Relaxed structures: PtGa2 with In on 4 of 14 Ga sites

The cell and atoms relaxed within their starting symmetry. The learned potential PET-MAD chose the sites of any additives.

The crystal (Ga10In4Pt7), relaxed in r2SCAN:
{"group": "P-1", "cell": {"a": 7.431, "b": 7.449, "c": 7.453, "alpha": 99.92, "beta": 99.82, "gamma": 99.35}, "sites": [["Ga", "2i", 0.0357, 0.3982, 0.3317], ["Ga", "2i", 0.108, 0.1842, 0.9621], ["Ga", "2i", 0.1824, 0.9677, 0.6086], ["Ga", "2i", 0.2444, 0.7585, 0.2526], ["Ga", "2i", 0.3907, 0.3174, 0.5358], ["In", "2i", 0.3175, 0.5337, 0.8914], ["In", "2i", 0.4604, 0.1116, 0.176], ["Pt", "1f", 0.5, 0, 0.5], ["Pt", "2i", 0.0639, 0.2729, 0.6331], ["Pt", "2i", 0.19, 0.8587, 0.9197], ["Pt", "2i", 0.3448, 0.4447, 0.2333]]}
